Relaxed point defects in InGa3O6 (P-1)

Each is one defect in a periodic cell, named by the atoms that it adds and removes. Nearby atoms may have rearranged, and its site needn't be the most stable one. Unless it was free, the lattice is the bulk crystal's, which may come from another functional.

One interstitial Cl atom (ClGa24In8O48, charge -1), loosely relaxed in r2SCAN:
81
Lattice="-1.5567 7.6273 5.7472 7.8811 6.3026 0.0064 -7.8362 4.9696 -5.7348" pbc="T T T"
O -3.187 9.159 -5.352
Ga -3.154 7.176 -4.717
In -6.253 7.231 -4.562
O -1.607 11.487 -4.545
O -6.247 5.126 -4.363
Ga -0.011 10.647 -4.077
Ga -3.081 10.461 -4.031
O -1.694 7.447 -3.511
O -8.033 7.481 -3.484
O -4.508 7.669 -3.451
Cl 0.723 8.776 -2.83
O -1.753 3.602 -2.303
O -6.408 9.976 -2.314
O -2.921 10.115 -2.238
O 3.295 10.066 -2.243
O -0.211 11.086 -2.204
Ga -0.05 13.111 -1.76
Ga 1.638 6.922 -1.662
Ga -4.544 7.056 -1.722
Ga -1.523 7.134 -1.708
O 1.74 12.541 -1.67
Ga -3.177 13.375 -1.673
O -4.761 12.462 -1.467
O -0.008 6.134 -1.377
O -3.026 6.061 -1.348
In -0.005 4.033 -1.187
O 3.235 6.08 -1.2
Ga -7.844 10.303 -1.061
In -4.721 10.382 -1.132
Ga -3.115 4.082 -1.044
In 1.6 10.531 -0.995
O -1.702 12.572 -0.974
Ga -1.569 10.579 -0.916
O 0.115 14.617 -0.451
O -0.036 2.01 -0.379
O -4.682 8.342 -0.385
O 4.814 8.41 -0.394
O -1.438 8.519 -0.425
O -3.278 14.69 -0.363
O 1.562 8.307 -0.287
O -1.483 16.882 0.295
O -1.599 4.147 0.374
O 1.62 4.285 0.362
O -6.38 10.365 0.426
O 3.343 10.51 0.361
O -3.123 10.557 0.382
O -0.045 10.576 0.451
Ga 1.644 14.626 0.918
Ga 6.281 8.501 1.003
O 1.765 12.634 0.991
In -1.532 14.668 0.994
In -3.083 8.515 1.129
In 3.171 8.462 1.106
Ga 0.033 8.587 1.056
O -4.795 12.82 1.341
O -0.007 6.593 1.377
O -3.05 6.433 1.461
O 3.165 6.416 1.609
Ga -1.479 5.492 1.665
Ga 1.525 5.596 1.68
Ga -6.291 11.749 1.702
Ga -3.263 11.847 1.717
Ga 3.248 11.825 1.674
O -1.659 12.659 1.682
Ga 0.122 12.089 1.765
O -4.879 8.776 2.234
O 0.281 14.162 2.208
O 4.859 8.832 2.305
O -1.398 8.919 2.314
O 1.472 8.911 2.301
O 6.434 11.318 3.436
O 3.047 11.397 3.432
O 0.221 11.421 3.481
Ga 3.152 14.733 4.034
Ga -1.498 8.323 4.053
Ga 1.502 8.43 4.063
O 4.743 13.808 4.133
O 0.034 7.328 4.36
In 4.737 11.764 4.634
Ga 1.624 11.729 4.734
O 1.621 9.774 5.356

One interstitial Cl atom (ClGa24In8O48, charge +1), loosely relaxed in r2SCAN:
81
Lattice="-1.5567 7.6273 5.7472 7.8811 6.3026 0.0064 -7.8362 4.9696 -5.7348" pbc="T T T"
O -3.203 9.113 -5.312
In -6.302 7.09 -4.758
Ga -3.07 7.144 -4.747
O -1.572 11.514 -4.419
O -6.262 5.072 -4.198
Ga -3.087 10.495 -4.039
Ga -0.023 10.556 -4.048
O -7.955 7.458 -3.494
O -1.684 7.522 -3.471
O -4.51 7.183 -3.358
Cl -5.459 8.789 -2.866
O -6.408 10.392 -2.379
O -1.693 3.711 -2.334
O -0.115 9.981 -2.315
O 3.349 10.085 -2.257
O -2.969 10.123 -2.244
Ga 1.654 7.021 -1.709
Ga -1.545 7.129 -1.684
Ga 4.705 7.113 -1.677
Ga -3.017 13.337 -1.688
Ga 0.042 13.394 -1.692
O -4.658 12.512 -1.551
O 0.03 6.176 -1.542
O 3.201 6.045 -1.365
Ga -4.62 6.844 -1.433
O 1.59 12.423 -1.411
O -1.473 12.374 -1.312
In -0.001 4.085 -1.178
O -2.998 6.025 -1.249
In 1.593 10.333 -1.138
Ga -3.077 4.067 -1.035
Ga -7.851 10.438 -0.99
Ga -1.501 10.41 -1.039
In -4.618 10.495 -0.976
O -0.1 2.021 -0.398
O 4.804 8.446 -0.378
O -1.493 8.461 -0.388
O 0.161 14.773 -0.419
O -4.701 8.313 -0.26
O 1.551 8.304 -0.347
O -3.126 14.633 -0.347
O 1.614 4.3 0.261
O 3.245 10.616 0.349
O -1.59 4.153 0.386
O -6.302 10.491 0.375
O -0.008 10.473 0.381
O -2.983 10.593 0.395
O -1.471 16.882 0.362
Ga -0.009 8.548 1.031
Ga 6.296 8.507 1.041
In 3.202 8.588 1.141
In -1.485 14.833 1.125
Ga 1.63 14.822 1.074
In -3.085 8.529 1.174
O -0.086 6.592 1.257
O -4.683 12.814 1.267
Ga 1.534 5.768 1.434
O 3.203 6.497 1.412
O 1.595 12.872 1.37
O -1.479 12.765 1.523
O -3.116 6.44 1.553
Ga -1.541 5.486 1.682
Ga -6.207 11.813 1.712
Ga 0.092 11.804 1.682
Ga -3.105 11.921 1.693
Ga 3.14 11.894 1.714
O 1.446 8.845 2.26
O -4.827 8.923 2.303
O -1.393 8.908 2.33
O 4.911 8.943 2.315
O 0.205 15.245 2.308
O 0.186 11.32 3.444
O 3.035 11.298 3.445
O 6.482 11.39 3.475
Ga -1.535 8.323 4.049
Ga 1.565 8.429 4.03
O 4.72 13.782 4.234
O 0.043 7.423 4.467
In 4.726 11.713 4.623
Ga 1.609 11.721 4.679
O 1.66 9.748 5.37

One interstitial Cl atom (ClGa24In8O48, atomic moments summing to 0.9 μB), loosely relaxed in r2SCAN:
81
Lattice="-1.5567 7.6273 5.7472 7.8811 6.3026 0.0064 -7.8362 4.9696 -5.7348" pbc="T T T"
O -3.202 9.087 -5.315
Ga -3.061 7.086 -4.786
In -6.263 7.08 -4.74
O -1.589 11.509 -4.416
O -6.303 5.05 -4.158
Ga -4.632 4.271 -4.024
Ga -3.099 10.469 -4.042
Ga -0.052 10.545 -4.037
O -4.441 6.813 -3.466
O -7.955 7.463 -3.496
O -1.691 7.509 -3.485
Cl -5.466 8.793 -2.866
O -1.677 3.734 -2.315
O -0.121 9.964 -2.303
O 3.366 10.104 -2.256
O -6.481 10.789 -2.267
O -2.965 10.119 -2.245
Ga 1.66 7.013 -1.694
Ga -1.553 7.122 -1.698
Ga 4.69 7.115 -1.68
Ga -2.989 13.339 -1.695
Ga 0.058 13.421 -1.693
O 0.027 6.18 -1.59
Ga -4.623 6.892 -1.557
O -4.616 12.532 -1.566
O 3.203 6.032 -1.373
O 1.592 12.438 -1.396
O -1.449 12.376 -1.319
O -3.011 6.054 -1.212
In 0.013 4.116 -1.137
In 1.601 10.344 -1.147
Ga -3.083 4.088 -1.015
Ga -1.505 10.406 -1.034
Ga -7.86 10.499 -0.954
In -4.657 10.5 -1.002
O -0.116 2.059 -0.373
O 1.558 8.318 -0.363
O -1.476 8.446 -0.394
O 4.799 8.451 -0.382
O -3.106 14.639 -0.36
O 0.162 14.801 -0.419
O -4.71 8.304 -0.274
O 1.627 4.31 0.272
O -1.61 4.169 0.392
O -6.31 10.515 0.414
O -0.003 10.466 0.386
O -2.97 10.558 0.371
O 3.236 10.599 0.368
O -1.49 16.874 0.374
Ga -0.001 8.526 1.013
Ga 6.301 8.509 1.039
In -3.097 8.502 1.137
In 3.194 8.572 1.149
In -1.481 14.825 1.135
Ga 1.637 14.851 1.071
O -0.072 6.559 1.205
O -4.608 12.725 1.152
O 3.202 6.479 1.402
O 1.591 12.887 1.377
O -1.47 12.748 1.494
Ga 1.537 5.72 1.561
O -3.116 6.437 1.581
Ga -1.534 5.5 1.691
Ga 0.105 11.805 1.682
Ga -3.071 11.865 1.688
Ga 3.134 11.905 1.696
O 1.431 8.807 2.261
O -4.814 8.926 2.302
O -1.405 8.878 2.313
O 4.916 8.949 2.307
O 0.207 15.234 2.316
O 0.172 11.319 3.441
O 3.033 11.311 3.433
O 6.487 11.414 3.485
Ga 1.546 8.332 4.022
Ga -1.571 8.379 4.058
O 4.708 13.798 4.252
O -0.038 7.521 4.606
In 4.721 11.72 4.615
Ga 1.604 11.693 4.679
O 1.669 9.724 5.328
